Relaxed surfaces of Pd6CuSn2 (P42/mnm)

Miller indices refer to the conventional cell with roughly a = 8.3 Å, c = 4.2 Å. A slab's termination, or an adsorbate's site, needn't be the most stable one. Unless it was free, the lattice is the bulk crystal's, which may come from another functional.

A (301) slab (8 Cu, 48 Pd and 16 Sn atoms), relaxed in RPBE:
72
Lattice="8.3435 0 0 0 15.2678 0 0 0 21.7585" pbc="T T F"
Pd 7.196 1.142 7.243
Sn 6.725 6.294 7.189
Pd 5.319 8.776 7.243
Sn 5.79 13.928 7.189
Pd 5.65 3.701 7.303
Pd 6.865 11.335 7.303
Cu 0.041 3.506 7.363
Cu 4.131 11.14 7.363
Sn 1.594 0.891 7.513
Pd 4.335 1.038 7.46
Pd 3.988 6.11 7.499
Sn 2.578 8.525 7.513
Pd 8.18 8.672 7.46
Pd 0.184 13.744 7.499
Pd 2.736 3.484 7.583
Pd 1.115 5.963 7.578
Pd 1.435 11.118 7.583
Pd 3.057 13.597 7.578
Pd 7.271 4.739 9.444
Pd 5.244 12.373 9.444
Sn 5.816 2.159 9.516
Sn 6.699 9.793 9.516
Pd 5.609 7.209 9.62
Pd 6.907 14.843 9.62
Pd 0.203 2.055 9.67
Cu 8.34 7.147 9.665
Pd 3.968 9.689 9.67
Cu 4.175 14.781 9.665
Pd 4.385 4.542 9.837
Pd 8.13 12.176 9.837
Sn 1.646 4.473 9.862
Pd 2.701 7.039 9.889
Sn 2.526 12.107 9.862
Pd 1.471 14.673 9.889
Pd 3.067 1.899 9.968
Pd 1.105 9.533 9.968
Pd 5.276 0.68 11.79
Pd 7.239 8.314 11.79
Pd 6.872 3.174 11.869
Pd 0.213 5.671 11.921
Sn 5.818 5.74 11.897
Pd 5.643 10.808 11.869
Pd 3.958 13.305 11.921
Sn 6.697 13.374 11.897
Pd 8.14 0.524 12.089
Pd 1.437 3.004 12.139
Cu 4.169 3.066 12.094
Pd 4.375 8.158 12.089
Pd 2.735 10.638 12.139
Cu 0.003 10.7 12.094
Sn 2.527 0.421 12.243
Sn 1.644 8.054 12.243
Pd 3.099 5.474 12.315
Pd 1.073 13.108 12.315
Sn 6.749 1.689 14.246
Pd 5.286 4.251 14.18
Pd 6.908 6.729 14.175
Sn 5.766 9.323 14.246
Pd 7.229 11.884 14.18
Pd 5.607 14.363 14.175
Pd 4.008 1.541 14.299
Pd 8.159 4.103 14.26
Pd 0.163 9.175 14.299
Pd 4.356 11.737 14.26
Cu 4.212 6.708 14.396
Cu 8.303 14.341 14.396
Pd 1.147 1.438 14.516
Pd 1.479 6.513 14.455
Pd 3.024 9.072 14.516
Pd 2.693 14.146 14.455
Sn 2.554 3.919 14.57
Sn 1.618 11.553 14.57

A (301) slab with H added as an adsorbate (8 Cu, 1 H, 48 Pd and 16 Sn atoms), relaxed in RPBE with the first 36 atoms held:
73
Lattice="8.3435 0 0 0 15.2678 0 0 0 21.7585" pbc="T T F"
Sn 6.725 6.294 5.939
Sn 5.79 13.928 5.939
Pd 7.196 1.142 5.993
Pd 5.319 8.776 5.993
Cu 0.041 3.506 6.113
Pd 5.65 3.701 6.053
Cu 4.131 11.14 6.113
Pd 6.865 11.335 6.053
Pd 4.335 1.038 6.21
Pd 3.988 6.11 6.249
Pd 8.18 8.672 6.21
Pd 0.184 13.744 6.249
Sn 1.594 0.891 6.263
Pd 2.736 3.484 6.333
Pd 1.115 5.963 6.328
Sn 2.578 8.525 6.263
Pd 1.435 11.118 6.333
Pd 3.057 13.597 6.328
Pd 7.271 4.739 8.194
Pd 5.244 12.373 8.194
Sn 5.816 2.159 8.266
Sn 6.699 9.793 8.266
Pd 0.203 2.055 8.42
Cu 8.34 7.147 8.415
Pd 5.609 7.209 8.37
Pd 3.968 9.689 8.42
Cu 4.175 14.781 8.415
Pd 6.907 14.843 8.37
Sn 1.646 4.473 8.612
Pd 4.385 4.542 8.587
Pd 2.701 7.039 8.639
Sn 2.526 12.107 8.612
Pd 8.13 12.176 8.587
Pd 1.471 14.673 8.639
Pd 3.067 1.899 8.718
Pd 1.105 9.533 8.718
Pd 5.278 0.679 10.545
Pd 6.868 3.168 10.612
Sn 5.824 5.742 10.634
Pd 7.241 8.302 10.558
Pd 5.644 10.81 10.613
Sn 6.697 13.378 10.645
Pd 0.221 5.656 10.667
Pd 3.958 13.303 10.672
Pd 8.147 0.529 10.829
Pd 4.373 8.155 10.837
Cu -0.001 10.697 10.842
Pd 1.428 3.005 10.891
Cu 4.175 3.067 10.86
Pd 2.735 10.636 10.885
Sn 2.534 0.418 10.994
Sn 1.643 8.046 10.997
Pd 3.114 5.471 11.06
Pd 1.068 13.111 11.058
Pd 6.915 6.715 12.948
Pd 7.223 11.879 12.929
Pd 5.6 14.346 12.926
Sn 6.752 1.656 12.992
Pd 8.17 4.069 13.049
Pd 5.306 4.254 12.98
Pd 0.159 9.169 13.047
Sn 5.765 9.322 12.988
Pd 4.349 11.727 13.006
Pd 4.021 1.535 13.054
Cu 4.215 6.713 13.144
Cu 8.299 14.336 13.139
Pd 1.505 6.503 13.207
Pd 2.689 14.138 13.206
Pd 1.156 1.427 13.255
Sn 2.566 3.91 13.309
Pd 3.023 9.074 13.265
Sn 1.612 11.547 13.303
H 6.811 5.096 13.775

A (301) slab with H added as an adsorbate (8 Cu, 1 H, 48 Pd and 16 Sn atoms), relaxed in RPBE with the first 36 atoms held:
73
Lattice="8.3435 0 0 0 15.2678 0 0 0 21.7585" pbc="T T F"
Sn 6.725 6.294 5.939
Sn 5.79 13.928 5.939
Pd 7.196 1.142 5.993
Pd 5.319 8.776 5.993
Cu 0.041 3.506 6.113
Pd 5.65 3.701 6.053
Cu 4.131 11.14 6.113
Pd 6.865 11.335 6.053
Pd 4.335 1.038 6.21
Pd 3.988 6.11 6.249
Pd 8.18 8.672 6.21
Pd 0.184 13.744 6.249
Sn 1.594 0.891 6.263
Pd 2.736 3.484 6.333
Pd 1.115 5.963 6.328
Sn 2.578 8.525 6.263
Pd 1.435 11.118 6.333
Pd 3.057 13.597 6.328
Pd 7.271 4.739 8.194
Pd 5.244 12.373 8.194
Sn 5.816 2.159 8.266
Sn 6.699 9.793 8.266
Pd 0.203 2.055 8.42
Cu 8.34 7.147 8.415
Pd 5.609 7.209 8.37
Pd 3.968 9.689 8.42
Cu 4.175 14.781 8.415
Pd 6.907 14.843 8.37
Sn 1.646 4.473 8.612
Pd 4.385 4.542 8.587
Pd 2.701 7.039 8.639
Sn 2.526 12.107 8.612
Pd 8.13 12.176 8.587
Pd 1.471 14.673 8.639
Pd 3.067 1.899 8.718
Pd 1.105 9.533 8.718
Pd 5.276 0.675 10.542
Pd 7.25 8.315 10.54
Pd 6.874 3.162 10.628
Sn 5.83 5.724 10.631
Pd 5.645 10.81 10.616
Sn 6.695 13.381 10.645
Pd 0.222 5.665 10.66
Pd 3.957 13.305 10.673
Pd 8.144 0.528 10.833
Cu 4.17 3.063 10.845
Cu 0.002 10.705 10.841
Pd 1.435 3.003 10.883
Pd 4.398 8.143 10.861
Pd 2.736 10.634 10.885
Sn 2.529 0.421 10.994
Sn 1.652 8.049 11.001
Pd 3.108 5.479 11.061
Pd 1.069 13.115 11.06
Pd 5.277 4.246 12.927
Pd 6.867 6.761 12.94
Pd 7.221 11.891 12.929
Pd 5.603 14.357 12.927
Sn 6.744 1.678 12.999
Pd 8.166 4.119 13.041
Pd 0.155 9.197 13.044
Sn 5.759 9.356 13.007
Pd 4.343 11.741 13.008
Pd 4.01 1.533 13.051
Cu 8.299 14.345 13.143
Pd 1.459 6.507 13.248
Cu 4.178 6.697 13.155
Pd 2.685 14.15 13.207
Pd 1.139 1.445 13.257
Sn 2.559 3.912 13.309
Pd 3.021 9.072 13.264
Sn 1.612 11.555 13.308
H 8.164 5.789 13.804

A (301) slab with OH added as an adsorbate (8 Cu, 1 H, 1 O, 48 Pd and 16 Sn atoms), relaxed in RPBE with the first 36 atoms held:
74
Lattice="8.3435 0 0 0 15.2678 0 0 0 21.7585" pbc="T T F"
Sn 6.725 6.294 5.939
Sn 5.79 13.928 5.939
Pd 7.196 1.142 5.993
Pd 5.319 8.776 5.993
Cu 0.041 3.506 6.113
Pd 5.65 3.701 6.053
Cu 4.131 11.14 6.113
Pd 6.865 11.335 6.053
Pd 4.335 1.038 6.21
Pd 3.988 6.11 6.249
Pd 8.18 8.672 6.21
Pd 0.184 13.744 6.249
Sn 1.594 0.891 6.263
Pd 2.736 3.484 6.333
Pd 1.115 5.963 6.328
Sn 2.578 8.525 6.263
Pd 1.435 11.118 6.333
Pd 3.057 13.597 6.328
Pd 7.271 4.739 8.194
Pd 5.244 12.373 8.194
Sn 5.816 2.159 8.266
Sn 6.699 9.793 8.266
Pd 0.203 2.055 8.42
Cu 8.34 7.147 8.415
Pd 5.609 7.209 8.37
Pd 3.968 9.689 8.42
Cu 4.175 14.781 8.415
Pd 6.907 14.843 8.37
Sn 1.646 4.473 8.612
Pd 4.385 4.542 8.587
Pd 2.701 7.039 8.639
Sn 2.526 12.107 8.612
Pd 8.13 12.176 8.587
Pd 1.471 14.673 8.639
Pd 3.067 1.899 8.718
Pd 1.105 9.533 8.718
Pd 5.279 0.675 10.541
Pd 7.236 8.317 10.545
Pd 6.873 3.175 10.589
Sn 5.81 5.751 10.644
Pd 5.642 10.817 10.609
Sn 6.689 13.381 10.645
Pd 0.211 5.676 10.659
Pd 3.95 13.309 10.668
Pd 8.144 0.523 10.829
Cu 4.174 3.059 10.836
Pd 4.357 8.173 10.823
Cu 0 10.704 10.842
Pd 1.435 3.005 10.885
Pd 2.725 10.639 10.884
Sn 2.53 0.426 10.992
Sn 1.634 8.05 11.009
Pd 3.098 5.447 11.112
Pd 1.064 13.118 11.058
Pd 5.271 4.26 12.909
Pd 6.918 6.737 12.918
Pd 7.22 11.9 12.922
Pd 5.603 14.373 12.928
Sn 6.745 1.698 12.968
Pd 8.145 4.106 12.958
Sn 5.76 9.333 12.975
Pd 4.349 11.748 12.997
Pd 4.012 1.544 13.055
Cu 4.244 6.758 13.106
Pd 0.146 9.212 13.063
Cu 8.302 14.354 13.138
Pd 1.471 6.571 13.207
Pd 2.688 14.161 13.204
Pd 1.143 1.454 13.262
Pd 3.026 9.107 13.273
Sn 1.612 11.574 13.309
Sn 2.561 3.891 13.403
O 2.272 5.062 15.145
H 1.499 4.748 15.65

A (301) slab with OH added as an adsorbate (8 Cu, 1 H, 1 O, 48 Pd and 16 Sn atoms), relaxed in RPBE with the first 36 atoms held:
74
Lattice="8.3435 0 0 0 15.2678 0 0 0 21.7585" pbc="T T F"
Sn 6.725 6.294 5.939
Sn 5.79 13.928 5.939
Pd 7.196 1.142 5.993
Pd 5.319 8.776 5.993
Cu 0.041 3.506 6.113
Pd 5.65 3.701 6.053
Cu 4.131 11.14 6.113
Pd 6.865 11.335 6.053
Pd 4.335 1.038 6.21
Pd 3.988 6.11 6.249
Pd 8.18 8.672 6.21
Pd 0.184 13.744 6.249
Sn 1.594 0.891 6.263
Pd 2.736 3.484 6.333
Pd 1.115 5.963 6.328
Sn 2.578 8.525 6.263
Pd 1.435 11.118 6.333
Pd 3.057 13.597 6.328
Pd 7.271 4.739 8.194
Pd 5.244 12.373 8.194
Sn 5.816 2.159 8.266
Sn 6.699 9.793 8.266
Pd 0.203 2.055 8.42
Cu 8.34 7.147 8.415
Pd 5.609 7.209 8.37
Pd 3.968 9.689 8.42
Cu 4.175 14.781 8.415
Pd 6.907 14.843 8.37
Sn 1.646 4.473 8.612
Pd 4.385 4.542 8.587
Pd 2.701 7.039 8.639
Sn 2.526 12.107 8.612
Pd 8.13 12.176 8.587
Pd 1.471 14.673 8.639
Pd 3.067 1.899 8.718
Pd 1.105 9.533 8.718
Pd 5.252 0.683 10.537
Pd 7.247 8.317 10.543
Pd 6.872 3.197 10.587
Sn 5.827 5.757 10.65
Pd 5.66 10.811 10.603
Sn 6.711 13.372 10.643
Pd 0.226 5.684 10.658
Pd 3.971 13.308 10.663
Cu 4.165 3.075 10.839
Pd 4.378 8.172 10.833
Cu 0.023 10.702 10.839
Pd 8.106 0.514 10.9
Pd 1.433 2.978 10.916
Pd 2.748 10.647 10.878
Sn 2.489 0.422 11.007
Sn 1.654 8.065 10.995
Pd 3.108 5.488 11.055
Pd 1.053 13.138 11.102
Sn 6.692 1.776 12.935
Pd 5.255 4.276 12.932
Pd 6.901 6.743 12.932
Pd 7.257 11.874 12.911
Pd 5.713 14.406 12.904
Pd 3.992 1.545 13.042
Pd 8.126 4.155 12.982
Sn 5.781 9.328 12.983
Pd 4.4 11.728 12.993
Cu 4.211 6.73 13.139
Pd 0.175 9.172 13.051
Pd 1.484 6.524 13.208
Pd 2.866 14.115 13.166
Pd 1.108 1.525 13.338
Sn 2.529 3.93 13.294
Pd 3.035 9.085 13.264
Sn 1.651 11.547 13.3
Cu 0.151 14.199 13.399
O 0.371 0.092 14.939
H 1.108 15.085 15.512

A (301) slab with OH added as an adsorbate (8 Cu, 1 H, 1 O, 48 Pd and 16 Sn atoms), relaxed in RPBE with the first 36 atoms held:
74
Lattice="8.3435 0 0 0 15.2678 0 0 0 21.7585" pbc="T T F"
Sn 6.725 6.294 5.939
Sn 5.79 13.928 5.939
Pd 7.196 1.142 5.993
Pd 5.319 8.776 5.993
Cu 0.041 3.506 6.113
Pd 5.65 3.701 6.053
Cu 4.131 11.14 6.113
Pd 6.865 11.335 6.053
Pd 4.335 1.038 6.21
Pd 3.988 6.11 6.249
Pd 8.18 8.672 6.21
Pd 0.184 13.744 6.249
Sn 1.594 0.891 6.263
Pd 2.736 3.484 6.333
Pd 1.115 5.963 6.328
Sn 2.578 8.525 6.263
Pd 1.435 11.118 6.333
Pd 3.057 13.597 6.328
Pd 7.271 4.739 8.194
Pd 5.244 12.373 8.194
Sn 5.816 2.159 8.266
Sn 6.699 9.793 8.266
Pd 0.203 2.055 8.42
Cu 8.34 7.147 8.415
Pd 5.609 7.209 8.37
Pd 3.968 9.689 8.42
Cu 4.175 14.781 8.415
Pd 6.907 14.843 8.37
Sn 1.646 4.473 8.612
Pd 4.385 4.542 8.587
Pd 2.701 7.039 8.639
Sn 2.526 12.107 8.612
Pd 8.13 12.176 8.587
Pd 1.471 14.673 8.639
Pd 3.067 1.899 8.718
Pd 1.105 9.533 8.718
Pd 5.284 0.683 10.537
Pd 7.231 8.314 10.541
Pd 6.874 3.174 10.612
Sn 5.822 5.743 10.645
Pd 5.624 10.808 10.601
Sn 6.712 13.374 10.632
Pd 0.213 5.678 10.666
Pd 3.97 13.307 10.658
Cu 4.173 3.074 10.841
Pd 4.361 8.157 10.83
Cu -0.001 10.699 10.838
Pd 8.146 0.484 10.907
Pd 1.433 3.01 10.878
Pd 2.735 10.635 10.876
Sn 2.531 0.439 10.978
Sn 1.635 8.057 10.995
Pd 3.102 5.484 11.056
Pd 1.08 13.091 11.129
Pd 5.3 4.268 12.924
Pd 6.906 6.739 12.926
Pd 7.123 11.84 12.868
Pd 5.639 14.386 12.903
Pd 4.057 1.578 13.049
Sn 6.786 1.704 12.999
Pd 8.169 4.118 13
Sn 5.735 9.322 12.978
Pd 4.27 11.752 13.01
Cu 4.206 6.715 13.14
Pd 0.137 9.177 13.059
Pd 2.815 14.227 13.146
Pd 1.471 6.521 13.207
Pd 1.192 1.486 13.266
Sn 2.57 3.941 13.304
Pd 3.003 9.069 13.274
Cu 8.329 14.362 13.29
Sn 1.563 11.525 13.359
O 0.698 13.1 14.741
H 0.188 12.877 15.541

A (301) slab with CO added as an adsorbate (1 C, 8 Cu, 1 O, 48 Pd and 16 Sn atoms), relaxed in RPBE with the first 36 atoms held:
74
Lattice="8.3435 0 0 0 15.2678 0 0 0 21.7585" pbc="T T F"
Sn 6.725 6.294 5.939
Sn 5.79 13.928 5.939
Pd 7.196 1.142 5.993
Pd 5.319 8.776 5.993
Cu 0.041 3.506 6.113
Pd 5.65 3.701 6.053
Cu 4.131 11.14 6.113
Pd 6.865 11.335 6.053
Pd 4.335 1.038 6.21
Pd 3.988 6.11 6.249
Pd 8.18 8.672 6.21
Pd 0.184 13.744 6.249
Sn 1.594 0.891 6.263
Pd 2.736 3.484 6.333
Pd 1.115 5.963 6.328
Sn 2.578 8.525 6.263
Pd 1.435 11.118 6.333
Pd 3.057 13.597 6.328
Pd 7.271 4.739 8.194
Pd 5.244 12.373 8.194
Sn 5.816 2.159 8.266
Sn 6.699 9.793 8.266
Pd 0.203 2.055 8.42
Cu 8.34 7.147 8.415
Pd 5.609 7.209 8.37
Pd 3.968 9.689 8.42
Cu 4.175 14.781 8.415
Pd 6.907 14.843 8.37
Sn 1.646 4.473 8.612
Pd 4.385 4.542 8.587
Pd 2.701 7.039 8.639
Sn 2.526 12.107 8.612
Pd 8.13 12.176 8.587
Pd 1.471 14.673 8.639
Pd 3.067 1.899 8.718
Pd 1.105 9.533 8.718
Pd 7.242 8.306 10.542
Pd 5.281 0.68 10.561
Pd 6.87 3.162 10.619
Sn 5.827 5.735 10.642
Pd 5.654 10.805 10.619
Pd 0.217 5.66 10.673
Pd 3.968 13.309 10.678
Sn 6.715 13.366 10.65
Pd 4.376 8.159 10.836
Cu 0.012 10.695 10.847
Pd 8.165 0.523 10.867
Pd 1.442 2.982 10.902
Cu 4.157 3.049 10.867
Pd 2.743 10.638 10.884
Sn 2.55 0.413 10.956
Pd 3.107 5.483 11.038
Sn 1.644 8.058 10.993
Pd 1.099 13.108 11.069
Pd 5.301 4.22 12.929
Pd 6.911 6.706 12.925
Pd 7.238 11.862 12.939
Pd 5.665 14.34 12.925
Sn 6.773 1.683 13.007
Pd 8.185 4.072 13.018
Sn 5.765 9.307 12.998
Pd 4.359 11.731 13.001
Cu 4.217 6.691 13.135
Pd 0.157 9.16 13.052
Pd 4.019 1.501 13.176
Pd 1.477 6.525 13.205
Cu 8.32 14.316 13.151
Sn 2.572 3.981 13.29
Pd 3.031 9.064 13.266
Sn 1.63 11.528 13.321
Pd 2.72 14.181 13.259
Pd 1.222 1.408 13.37
C 2.724 0.489 14.623
O 2.785 0.503 15.804

A (301) slab with CO added as an adsorbate (1 C, 8 Cu, 1 O, 48 Pd and 16 Sn atoms), relaxed in RPBE with the first 36 atoms held:
74
Lattice="8.3435 0 0 0 15.2678 0 0 0 21.7585" pbc="T T F"
Sn 6.725 6.294 5.939
Sn 5.79 13.928 5.939
Pd 7.196 1.142 5.993
Pd 5.319 8.776 5.993
Cu 0.041 3.506 6.113
Pd 5.65 3.701 6.053
Cu 4.131 11.14 6.113
Pd 6.865 11.335 6.053
Pd 4.335 1.038 6.21
Pd 3.988 6.11 6.249
Pd 8.18 8.672 6.21
Pd 0.184 13.744 6.249
Sn 1.594 0.891 6.263
Pd 2.736 3.484 6.333
Pd 1.115 5.963 6.328
Sn 2.578 8.525 6.263
Pd 1.435 11.118 6.333
Pd 3.057 13.597 6.328
Pd 7.271 4.739 8.194
Pd 5.244 12.373 8.194
Sn 5.816 2.159 8.266
Sn 6.699 9.793 8.266
Pd 0.203 2.055 8.42
Cu 8.34 7.147 8.415
Pd 5.609 7.209 8.37
Pd 3.968 9.689 8.42
Cu 4.175 14.781 8.415
Pd 6.907 14.843 8.37
Sn 1.646 4.473 8.612
Pd 4.385 4.542 8.587
Pd 2.701 7.039 8.639
Sn 2.526 12.107 8.612
Pd 8.13 12.176 8.587
Pd 1.471 14.673 8.639
Pd 3.067 1.899 8.718
Pd 1.105 9.533 8.718
Pd 5.278 0.678 10.544
Pd 6.872 3.167 10.618
Sn 5.835 5.738 10.622
Pd 7.234 8.283 10.577
Pd 5.643 10.806 10.612
Sn 6.69 13.376 10.642
Pd 0.235 5.661 10.663
Pd 3.951 13.306 10.67
Pd 8.153 0.527 10.817
Pd 4.373 8.155 10.838
Cu 8.337 10.692 10.839
Pd 1.425 3.019 10.9
Cu 4.187 3.071 10.869
Pd 2.732 10.64 10.885
Sn 2.534 0.427 10.997
Sn 1.643 8.054 10.997
Pd 3.13 5.469 11.069
Pd 1.062 13.111 11.057
Pd 7.216 11.879 12.926
Pd 5.584 14.335 12.925
Sn 6.746 1.617 12.972
Pd 5.319 4.279 13.031
Pd 6.913 6.706 13.011
Pd 0.153 9.171 13.047
Sn 5.758 9.341 12.999
Pd 4.337 11.736 13.004
Pd 4.018 1.545 13.06
Pd 8.137 4.105 13.102
Cu 4.206 6.74 13.137
Cu 8.29 14.341 13.137
Pd 1.525 6.513 13.207
Pd 2.673 14.152 13.207
Pd 1.14 1.446 13.257
Sn 2.565 3.909 13.321
Pd 3.014 9.091 13.266
Sn 1.6 11.558 13.305
C 6.864 5.138 14.405
O 6.796 5.151 15.587

A (301) slab with CO added as an adsorbate (1 C, 8 Cu, 1 O, 48 Pd and 16 Sn atoms), relaxed in RPBE with the first 36 atoms held:
74
Lattice="8.3435 0 0 0 15.2678 0 0 0 21.7585" pbc="T T F"
Sn 6.725 6.294 5.939
Sn 5.79 13.928 5.939
Pd 7.196 1.142 5.993
Pd 5.319 8.776 5.993
Cu 0.041 3.506 6.113
Pd 5.65 3.701 6.053
Cu 4.131 11.14 6.113
Pd 6.865 11.335 6.053
Pd 4.335 1.038 6.21
Pd 3.988 6.11 6.249
Pd 8.18 8.672 6.21
Pd 0.184 13.744 6.249
Sn 1.594 0.891 6.263
Pd 2.736 3.484 6.333
Pd 1.115 5.963 6.328
Sn 2.578 8.525 6.263
Pd 1.435 11.118 6.333
Pd 3.057 13.597 6.328
Pd 7.271 4.739 8.194
Pd 5.244 12.373 8.194
Sn 5.816 2.159 8.266
Sn 6.699 9.793 8.266
Pd 0.203 2.055 8.42
Cu 8.34 7.147 8.415
Pd 5.609 7.209 8.37
Pd 3.968 9.689 8.42
Cu 4.175 14.781 8.415
Pd 6.907 14.843 8.37
Sn 1.646 4.473 8.612
Pd 4.385 4.542 8.587
Pd 2.701 7.039 8.639
Sn 2.526 12.107 8.612
Pd 8.13 12.176 8.587
Pd 1.471 14.673 8.639
Pd 3.067 1.899 8.718
Pd 1.105 9.533 8.718
Pd 7.232 8.306 10.539
Pd 5.265 0.668 10.554
Pd 6.872 3.172 10.615
Sn 5.82 5.744 10.64
Pd 5.635 10.801 10.64
Pd 3.936 13.302 10.647
Sn 6.677 13.362 10.627
Pd 0.216 5.669 10.673
Cu 4.175 3.071 10.833
Pd 4.366 8.162 10.834
Cu 0 10.692 10.842
Pd 8.118 0.512 10.852
Pd 1.44 2.998 10.887
Pd 2.744 10.646 10.888
Sn 2.519 0.408 11.013
Sn 1.639 8.054 10.991
Pd 3.103 5.481 11.06
Pd 1.062 13.118 11.081
Pd 5.293 4.257 12.925
Pd 6.908 6.71 12.924
Pd 7.218 11.872 12.917
Pd 4.004 1.581 13.036
Sn 6.753 1.726 13.012
Pd 8.174 4.103 13.008
Sn 5.76 9.298 13.004
Pd 5.589 14.402 12.984
Cu 4.214 6.713 13.144
Pd 0.145 9.137 13.052
Pd 4.335 11.78 13.09
Pd 1.487 6.517 13.207
Cu 8.3 14.336 13.154
Pd 1.148 1.428 13.262
Sn 2.556 3.93 13.312
Pd 3.024 9.082 13.261
Sn 1.563 11.501 13.297
Pd 2.696 14.1 13.307
C 4.443 13.394 14.431
O 4.519 13.416 15.613
